Relaxed structures from a DFT study of interstitial Li at the In core of the Lomer edge dislocation in InP (F-43m)

They can include metastable forms and reference structures, such as a clean host or a free molecule. Learned potentials proposed many of the starting structures, and made any amorphous part.

The defect in the perfect supercell (In288LiP288, charge +1), relaxed in r2SCAN:
577
Lattice="21.7031 -20.4618 0 21.7031 20.4618 0 0 0 16.707" pbc="T T T"
P 21.703 -17.904 0
In 24.115 -17.053 0
P 16.88 -14.494 0
P 24.113 -14.495 0
In 19.291 -13.642 0
In 26.522 -13.645 0.002
P 12.057 -11.084 0
P 19.29 -11.085 0
P 26.518 -11.086 0.001
In 14.468 -10.232 0
In 21.7 -10.232 0
In 28.923 -10.234 0.012
P 14.468 -7.675 0
P 21.7 -7.674 0.001
In 9.647 -6.822 -0.001
In 16.879 -6.822 0
In 24.107 -6.819 0.003
In 31.335 -6.811 0.022
P 9.646 -4.264 -0.001
P 16.879 -4.264 0
P 24.111 -4.263 0.001
P 38.587 -4.26 0.004
In 4.825 -3.412 -0.001
In 12.057 -3.413 -0.001
In 19.289 -3.412 0
In 26.518 -3.406 0.004
In 33.759 -3.396 0.015
P 4.823 -0.854 0
P 12.057 -0.854 -0.001
P 19.291 -0.854 0
P 26.523 -0.851 0.002
P 40.996 -0.851 0.001
P 33.76 -0.845 0.003
In 0.003 0.001 0
In 7.235 -0.004 0
In 14.468 -0.003 -0.001
In 21.701 -0.001 0.001
In 28.933 0.005 0.005
In 36.174 0.005 0.003
P 7.233 2.555 0
P 21.703 2.557 0.001
P 28.936 2.56 0.001
P 36.172 2.56 0
In 9.644 3.402 0.002
In 16.881 3.403 0.001
In 24.114 3.41 0.001
In 31.348 3.413 0.001
In 38.584 3.412 0
P 9.643 5.963 0.003
P 16.884 5.963 0.005
P 24.115 5.968 0.001
P 31.349 5.969 0
In 12.055 6.803 0.009
In 19.297 6.817 0.001
In 26.527 6.82 0.001
In 33.76 6.821 0
P 12.066 9.366 0.023
P 19.298 9.376 0.005
P 26.527 9.378 0
In 14.474 10.227 0.008
In 21.711 10.231 0.002
In 28.939 10.23 0
P 14.483 12.785 0.024
P 21.703 12.788 -0.001
P 28.938 12.788 -0.001
In 16.896 13.649 0.01
In 24.117 13.641 -0.001
P 24.115 16.198 -0.001
In 19.299 17.056 0.002
In 20.498 -17.051 2.088
P 20.497 -14.494 2.088
P 27.729 -14.496 2.089
In 15.674 -13.642 2.088
In 22.907 -13.643 2.088
P 15.674 -11.085 2.088
P 22.905 -11.085 2.089
P 30.14 -11.087 2.091
In 10.852 -10.232 2.088
In 18.084 -10.232 2.088
In 25.313 -10.232 2.09
P 10.851 -7.675 2.088
P 18.085 -7.674 2.089
P 25.32 -7.674 2.088
P 32.559 -7.676 2.09
In 13.262 -6.823 2.088
In 20.494 -6.821 2.09
In 27.728 -6.818 2.091
In 34.967 -6.812 2.103
P 6.029 -4.264 2.088
P 13.262 -4.265 2.088
P 20.496 -4.264 2.089
P 27.73 -4.263 2.089
P 34.968 -4.259 2.094
In 8.441 -3.413 2.088
In 15.673 -3.413 2.088
In 22.905 -3.409 2.09
In 30.139 -3.409 2.092
In 37.382 -3.404 2.092
P 1.207 -0.853 2.088
P 8.44 -0.855 2.088
P 15.673 -0.854 2.087
P 22.907 -0.853 2.089
P 30.143 -0.854 2.089
P 37.379 -0.85 2.09
In 3.619 -0.001 2.088
In 10.851 -0.005 2.088
In 18.085 -0.003 2.088
In 25.317 0.002 2.091
In 32.552 0.006 2.092
In 39.792 0.003 2.089
P 3.617 2.557 2.088
P 10.851 2.554 2.089
P 18.086 2.555 2.09
P 25.319 2.558 2.09
P 32.554 2.56 2.089
P 39.789 2.558 2.088
In 6.027 3.406 2.089
In 13.263 3.401 2.089
In 20.497 3.408 2.089
In 27.73 3.411 2.09
In 34.966 3.412 2.088
P 13.266 5.962 2.092
P 20.499 5.967 2.09
P 27.732 5.968 2.089
P 34.966 5.968 2.088
In 8.435 6.815 2.091
In 15.677 6.815 2.09
In 22.911 6.82 2.089
In 30.143 6.821 2.088
P 15.678 9.375 2.092
P 22.912 9.377 2.09
P 30.143 9.378 2.088
In 10.843 10.227 2.101
In 18.092 10.23 2.091
In 25.324 10.231 2.088
P 18.093 12.787 2.094
P 25.321 12.788 2.087
In 20.506 13.643 2.09
In 27.734 13.64 2.087
P 20.5 16.2 2.089
In 22.913 17.053 2.088
P 21.703 -17.904 4.177
In 24.114 -17.053 4.177
P 16.88 -14.494 4.177
P 24.113 -14.495 4.177
In 19.291 -13.641 4.177
In 26.522 -13.644 4.177
P 12.057 -11.084 4.176
P 19.29 -11.084 4.177
P 26.522 -11.085 4.177
In 14.468 -10.232 4.176
In 21.699 -10.231 4.177
In 28.929 -10.232 4.177
P 14.468 -7.675 4.177
P 21.704 -7.674 4.177
P 28.937 -7.675 4.178
In 9.646 -6.823 4.176
In 16.878 -6.822 4.177
In 24.113 -6.82 4.177
In 31.344 -6.817 4.179
P 9.646 -4.265 4.176
P 16.878 -4.264 4.177
P 24.114 -4.263 4.177
P 31.35 -4.263 4.179
P 38.587 -4.261 4.178
In 4.826 -3.411 4.176
In 12.057 -3.414 4.177
In 19.289 -3.412 4.177
In 26.522 -3.409 4.178
In 33.759 -3.402 4.179
P 4.824 -0.854 4.177
P 12.057 -0.855 4.176
P 19.291 -0.854 4.177
P 26.525 -0.853 4.178
P 40.996 -0.852 4.177
P 33.761 -0.849 4.178
In 0.003 0.001 4.176
In 7.235 -0.003 4.177
In 14.468 -0.006 4.177
In 21.701 0 4.177
In 28.935 -0.001 4.178
In 36.173 0.004 4.177
P 7.234 2.556 4.177
P 14.47 2.553 4.176
P 21.703 2.557 4.177
P 28.938 2.556 4.178
P 36.172 2.559 4.176
In 9.645 3.404 4.177
In 16.881 3.406 4.177
In 24.113 3.41 4.178
In 31.347 3.413 4.177
In 38.584 3.412 4.177
P 9.645 5.965 4.177
P 16.882 5.966 4.177
P 24.115 5.968 4.177
P 31.348 5.969 4.176
In 12.055 6.813 4.176
In 19.295 6.818 4.178
In 26.527 6.821 4.177
In 33.76 6.821 4.176
P 12.061 9.374 4.177
P 19.294 9.377 4.178
P 26.527 9.378 4.177
In 14.471 10.229 4.178
In 21.708 10.231 4.177
In 28.939 10.231 4.177
P 14.474 12.787 4.179
P 21.708 12.788 4.177
P 28.937 12.788 4.176
In 16.887 13.646 4.178
In 24.12 13.642 4.177
P 24.117 16.199 4.176
In 19.297 17.055 4.177
In 20.498 -17.051 6.265
P 20.497 -14.494 6.265
P 27.73 -14.496 6.264
In 15.674 -13.641 6.265
In 22.907 -13.642 6.265
P 15.674 -11.084 6.265
P 22.906 -11.084 6.265
P 30.14 -11.087 6.263
In 10.852 -10.232 6.265
In 18.084 -10.231 6.265
In 25.314 -10.231 6.263
P 10.851 -7.674 6.265
P 18.085 -7.674 6.265
P 25.321 -7.673 6.266
P 32.559 -7.676 6.268
In 13.263 -6.822 6.265
In 20.495 -6.821 6.264
In 27.729 -6.818 6.264
In 34.967 -6.811 6.255
P 6.03 -4.264 6.265
P 13.263 -4.264 6.265
P 20.496 -4.263 6.265
P 27.731 -4.262 6.268
P 34.969 -4.258 6.265
In 8.441 -3.413 6.265
In 15.673 -3.412 6.265
In 22.905 -3.409 6.264
In 30.14 -3.409 6.266
In 37.382 -3.404 6.263
P 1.207 -0.852 6.265
P 8.44 -0.854 6.265
P 15.674 -0.853 6.266
P 22.907 -0.852 6.265
P 30.144 -0.854 6.268
P 37.379 -0.85 6.265
In 3.619 -0.001 6.265
In 10.852 -0.005 6.265
In 18.085 -0.003 6.265
In 25.317 0.002 6.265
In 32.552 0.007 6.264
In 39.792 0.003 6.265
P 3.617 2.557 6.265
P 10.852 2.555 6.264
P 18.087 2.555 6.264
P 25.32 2.558 6.266
P 32.554 2.561 6.265
P 39.79 2.559 6.265
In 6.028 3.407 6.264
In 13.264 3.402 6.263
In 20.498 3.409 6.265
In 27.731 3.412 6.264
In 34.966 3.413 6.264
P 13.267 5.962 6.261
P 20.499 5.967 6.265
P 27.732 5.968 6.265
P 34.966 5.968 6.265
In 8.436 6.815 6.262
In 15.677 6.816 6.264
In 22.911 6.82 6.266
In 30.143 6.821 6.265
P 15.679 9.376 6.264
P 22.912 9.378 6.265
P 30.144 9.378 6.265
In 10.844 10.227 6.253
In 18.092 10.231 6.265
In 25.324 10.231 6.265
P 18.093 12.788 6.263
P 25.321 12.789 6.266
In 20.506 13.644 6.264
In 27.734 13.641 6.265
P 20.501 16.2 6.265
In 22.914 17.053 6.264
In 28.924 -10.234 8.342
In 31.337 -6.811 8.337
In 33.759 -3.395 8.344
P 16.885 5.963 8.35
In 12.055 6.803 8.344
P 12.066 9.366 8.33
In 14.475 10.228 8.348
P 14.484 12.785 8.333
In 16.897 13.65 8.346
P 21.704 -17.903 8.353
In 24.115 -17.052 8.353
P 16.88 -14.493 8.353
P 24.113 -14.494 8.353
In 19.291 -13.641 8.353
In 26.523 -13.644 8.351
P 12.058 -11.084 8.353
P 19.291 -11.084 8.353
P 26.519 -11.085 8.352
In 14.469 -10.232 8.353
In 21.7 -10.231 8.353
P 14.469 -7.674 8.353
P 21.701 -7.674 8.352
P 28.937 -7.676 8.36
In 9.647 -6.822 8.354
In 16.879 -6.822 8.353
In 24.108 -6.818 8.351
P 9.647 -4.264 8.353
P 16.88 -4.263 8.353
P 24.111 -4.262 8.353
P 31.352 -4.26 8.361
P 38.588 -4.258 8.352
In 4.825 -3.411 8.353
In 12.058 -3.412 8.354
In 19.29 -3.411 8.353
In 26.519 -3.405 8.352
P 4.824 -0.853 8.353
P 12.057 -0.853 8.354
P 19.291 -0.853 8.353
P 26.524 -0.85 8.354
P 40.997 -0.85 8.353
P 33.76 -0.844 8.354
In 0.004 0.002 8.353
In 7.235 -0.003 8.353
In 14.468 -0.002 8.354
In 21.701 0 8.354
In 28.933 0.006 8.352
In 36.174 0.006 8.352
P 7.234 2.556 8.353
P 14.469 2.559 8.355
P 21.703 2.558 8.354
P 28.937 2.56 8.353
P 36.172 2.56 8.353
In 9.645 3.403 8.352
In 16.882 3.404 8.353
In 24.114 3.411 8.354
In 31.348 3.413 8.353
In 38.585 3.412 8.353
P 9.644 5.964 8.35
P 24.116 5.968 8.354
P 31.349 5.969 8.353
In 19.297 6.818 8.354
In 26.527 6.821 8.354
In 33.761 6.821 8.353
P 19.299 9.377 8.35
P 26.528 9.378 8.353
In 21.711 10.232 8.353
In 28.939 10.231 8.353
P 21.703 12.789 8.355
P 28.939 12.788 8.354
In 24.117 13.642 8.354
P 24.116 16.199 8.353
In 19.299 17.057 8.352
In 20.499 -17.05 10.441
P 20.497 -14.493 10.442
P 27.727 -14.497 10.441
In 15.675 -13.641 10.441
In 22.907 -13.642 10.441
P 15.675 -11.084 10.442
P 22.907 -11.084 10.442
P 30.119 -11.094 10.438
In 10.853 -10.231 10.441
In 18.085 -10.231 10.442
In 25.314 -10.231 10.441
P 10.852 -7.674 10.442
P 18.085 -7.674 10.442
P 25.312 -7.673 10.441
In 13.264 -6.822 10.442
In 20.495 -6.82 10.441
In 27.714 -6.812 10.435
In 35.002 -6.77 10.384
P 6.03 -4.263 10.442
P 13.263 -4.264 10.442
P 20.496 -4.263 10.442
P 27.727 -4.258 10.442
P 34.969 -4.234 10.44
In 8.442 -3.411 10.442
In 15.674 -3.412 10.442
In 22.905 -3.408 10.441
In 30.13 -3.395 10.437
In 37.391 -3.395 10.437
P 1.207 -0.853 10.442
P 8.441 -0.852 10.442
P 15.674 -0.853 10.442
P 22.907 -0.851 10.442
P 30.141 -0.844 10.442
P 37.38 -0.844 10.442
In 3.619 -0.002 10.442
In 10.853 -0.003 10.442
In 18.086 -0.003 10.442
In 25.317 0.003 10.442
In 32.553 0.007 10.442
In 39.795 0.005 10.441
P 3.617 2.556 10.442
P 10.852 2.559 10.441
P 18.087 2.556 10.442
P 25.32 2.559 10.443
P 32.555 2.561 10.442
P 39.79 2.56 10.442
In 6.027 3.405 10.441
In 13.263 3.407 10.443
In 20.499 3.409 10.442
In 27.731 3.412 10.442
In 34.967 3.413 10.441
P 13.265 5.974 10.44
P 20.5 5.967 10.442
P 27.732 5.969 10.442
P 34.966 5.969 10.441
In 8.433 6.805 10.436
In 15.685 6.804 10.439
In 22.913 6.82 10.442
In 30.144 6.822 10.442
P 15.694 9.367 10.424
P 22.912 9.378 10.442
P 30.144 9.378 10.442
In 10.818 10.182 10.381
In 18.107 10.228 10.44
In 25.325 10.231 10.442
P 18.083 12.786 10.441
P 25.322 12.789 10.442
In 20.502 13.644 10.444
In 27.734 13.641 10.442
P 20.498 16.2 10.442
In 22.913 17.052 10.442
P 32.564 -7.679 10.457
P 21.703 -17.905 12.53
In 24.114 -17.053 12.53
P 16.88 -14.493 12.53
P 24.113 -14.495 12.53
In 19.291 -13.641 12.53
In 26.522 -13.645 12.53
P 12.058 -11.084 12.53
P 19.291 -11.084 12.53
P 26.521 -11.085 12.53
In 14.469 -10.232 12.53
In 21.7 -10.231 12.53
In 28.926 -10.233 12.531
Li 33.758 -8.519 12.535
P 14.469 -7.674 12.53
P 21.7 -7.673 12.53
P 28.908 -7.676 12.531
In 9.647 -6.822 12.53
In 16.879 -6.821 12.53
In 24.107 -6.818 12.53
In 31.278 -6.772 12.532
P 9.647 -4.263 12.53
P 16.879 -4.263 12.53
P 24.111 -4.261 12.531
P 38.578 -4.26 12.531
P 31.343 -4.236 12.533
In 4.826 -3.41 12.53
In 12.058 -3.412 12.53
In 19.29 -3.411 12.53
In 26.518 -3.405 12.531
In 33.759 -3.397 12.534
P 4.825 -0.852 12.53
P 12.058 -0.853 12.53
P 19.291 -0.853 12.53
P 40.994 -0.853 12.53
P 26.523 -0.85 12.532
P 33.761 -0.846 12.532
In 0.002 -0.001 12.53
In 7.237 -0.001 12.53
In 14.469 -0.002 12.53
In 21.701 0 12.531
In 28.933 0.006 12.532
In 36.174 0.006 12.531
P 7.236 2.56 12.53
P 14.47 2.559 12.53
P 21.703 2.558 12.531
P 28.937 2.56 12.531
P 36.172 2.561 12.53
In 9.648 3.407 12.53
In 16.883 3.404 12.53
In 24.114 3.411 12.531
In 31.348 3.413 12.53
In 38.585 3.412 12.53
P 9.644 5.974 12.53
P 16.885 5.965 12.531
P 24.116 5.968 12.531
P 31.349 5.969 12.53
In 12.058 6.799 12.53
In 19.299 6.817 12.531
In 26.528 6.821 12.53
In 33.761 6.821 12.53
P 12.06 9.399 12.53
P 19.298 9.376 12.531
P 26.528 9.378 12.53
In 14.542 10.182 12.531
In 21.712 10.231 12.531
In 28.94 10.231 12.53
P 14.453 12.783 12.532
P 21.704 12.789 12.531
P 28.939 12.788 12.53
In 24.119 13.642 12.53
In 16.903 13.651 12.532
P 24.116 16.2 12.53
In 19.297 17.053 12.53
In 20.499 -17.051 14.618
P 20.497 -14.494 14.618
P 27.726 -14.499 14.619
In 15.674 -13.641 14.619
In 22.907 -13.642 14.619
P 15.674 -11.084 14.618
P 22.906 -11.084 14.618
P 30.118 -11.096 14.624
In 10.852 -10.232 14.618
In 18.084 -10.232 14.618
In 25.314 -10.231 14.619
P 10.852 -7.674 14.618
P 18.084 -7.674 14.619
P 25.311 -7.674 14.62
P 32.561 -7.679 14.608
In 13.263 -6.822 14.618
In 20.494 -6.821 14.619
In 27.713 -6.812 14.627
P 6.03 -4.263 14.618
P 13.263 -4.264 14.618
P 20.495 -4.263 14.619
P 27.726 -4.259 14.621
P 34.969 -4.236 14.626
In 8.442 -3.412 14.618
In 15.674 -3.412 14.618
In 22.904 -3.409 14.62
In 30.13 -3.396 14.627
In 37.39 -3.396 14.626
P 1.206 -0.853 14.618
P 8.441 -0.853 14.618
P 15.674 -0.853 14.618
P 22.907 -0.852 14.619
P 30.141 -0.845 14.622
P 37.38 -0.845 14.62
In 3.618 -0.002 14.618
In 10.852 -0.003 14.618
In 18.085 -0.003 14.619
In 25.316 0.002 14.62
In 32.553 0.006 14.621
In 39.794 0.005 14.62
P 3.616 2.556 14.618
P 10.851 2.558 14.618
P 18.087 2.556 14.619
P 25.319 2.559 14.62
P 32.554 2.561 14.619
P 39.79 2.56 14.619
In 6.027 3.404 14.619
In 13.262 3.407 14.617
In 20.498 3.408 14.619
In 27.73 3.412 14.62
In 34.966 3.413 14.619
P 13.265 5.974 14.621
P 20.5 5.967 14.62
P 27.732 5.968 14.619
P 34.966 5.968 14.618
In 8.431 6.804 14.625
In 15.684 6.804 14.622
In 22.912 6.82 14.62
In 30.143 6.821 14.618
P 15.693 9.366 14.639
P 22.912 9.378 14.62
P 30.144 9.378 14.618
In 18.106 10.228 14.623
In 25.324 10.231 14.619
P 18.083 12.786 14.622
P 25.321 12.788 14.618
In 20.502 13.643 14.618
In 27.734 13.641 14.618
P 20.497 16.199 14.619
In 22.912 17.052 14.618
In 35 -6.771 14.681
In 10.816 10.181 14.678
P 28.935 -7.676 16.703
P 31.351 -4.261 16.704
P 14.468 2.558 16.705
